Relaxed structures from a DFT study of an SnS-type monolayer of SnSe; at -2% strain along the armchair axis with the other axis held

They can include metastable forms, forms that only their symmetry keeps from distorting, and reference structures, such as a clean host or a free molecule. Many lattices were held, and may come from another functional.

A free-standing sheet (2 Se and 2 Sn atoms), relaxed in r2SCAN+rVV10:
4
Lattice="4.3917 0 0 0 4.1758 0 0 0 17" pbc="T T F"
Sn 2.395 2.088 7.087
Se 0.199 0 7.24
Se 2.395 2.088 9.76
Sn 0.199 0 9.913

A free-standing sheet (2 Se and 2 Sn atoms), relaxed in r2SCAN+rVV10:
4
Lattice="4.3917 0 0 0 4.1758 0 0 0 17" pbc="T T F"
Sn 2.548 2.087 7.007
Se 0.046 0 7.275
Se 2.242 2.088 9.684
Sn 0.352 0 9.951

A free-standing sheet (2 Se and 2 Sn atoms), relaxed in r2SCAN+rVV10:
4
Lattice="4.3917 0 0 0 4.1758 0 0 0 17" pbc="T T F"
Sn 2.265 2.088 7.065
Se 0.205 0 7.257
Se 2.389 2.088 9.743
Sn 0.329 0 9.935

A free-standing sheet (2 Se and 2 Sn atoms), relaxed in r2SCAN+rVV10:
4
Lattice="4.3917 0 0 0 4.1758 0 0 0 17" pbc="T T F"
Sn 2.395 2.176 7.068
Se 0.199 4.087 7.257
Se 2.395 1.999 9.743
Sn 0.199 0.088 9.932

A free-standing sheet (2 Se and 2 Sn atoms), relaxed in r2SCAN+rVV10 while held at one point of the path of reversal:
4
Lattice="4.3917 0 0 0 4.1758 0 0 0 17" pbc="T T F"
Sn 2.396 2.177 7.048
Se 0.199 4.087 7.236
Se 2.395 1.998 9.722
Sn 0.199 0.089 9.91

A free-standing sheet (2 Se and 2 Sn atoms), relaxed in r2SCAN:
4
Lattice="4.5164 0 0 0 4.158 0 0 0 17" pbc="T T F"
Sn 2.463 2.079 7.107
Se 0.205 0 7.226
Se 2.463 2.079 9.774
Sn 0.205 0 9.893

A free-standing sheet (2 Se and 2 Sn atoms), relaxed in r2SCAN:
4
Lattice="4.5164 0 0 0 4.158 0 0 0 17" pbc="T T F"
Sn 2.656 2.079 7.012
Se 0.011 0 7.275
Se 2.269 2.079 9.683
Sn 0.4 4.157 9.947

A free-standing sheet (2 Se and 2 Sn atoms), relaxed in r2SCAN:
4
Lattice="4.5164 0 0 0 4.158 0 0 0 17" pbc="T T F"
Sn 2.179 2.079 7.039
Se 0.226 0 7.278
Se 2.442 2.079 9.722
Sn 0.489 0 9.961

A free-standing sheet (2 Se and 2 Sn atoms), relaxed in r2SCAN:
4
Lattice="4.5164 0 0 0 4.158 0 0 0 17" pbc="T T F"
Sn 2.463 2.183 7.093
Se 0.205 4.054 7.242
Se 2.463 1.975 9.758
Sn 0.205 0.104 9.907

A free-standing sheet (2 Se and 2 Sn atoms), relaxed in r2SCAN while held at one point of the path of reversal:
4
Lattice="4.5164 0 0 0 4.158 0 0 0 17" pbc="T T F"
Sn 2.178 2.076 7.018
Se 0.225 0 7.257
Se 2.443 2.08 9.701
Sn 0.49 0.002 9.94

A free-standing sheet (2 Se and 2 Sn atoms), relaxed in PBEsol:
4
Lattice="4.1517 0 0 0 4.2372 0 0 0 17" pbc="T T F"
Sn 2.265 2.119 7.14
Se 0.188 0 7.161
Se 2.264 2.119 9.839
Sn 0.188 0 9.86

A free-standing sheet (2 Se and 2 Sn atoms), relaxed in LDA:
4
Lattice="4.1134 0 0 0 4.1981 0 0 0 17" pbc="T T F"
Sn 2.244 2.099 7.135
Se 0.187 0 7.18
Se 2.243 2.099 9.82
Sn 0.186 0 9.865
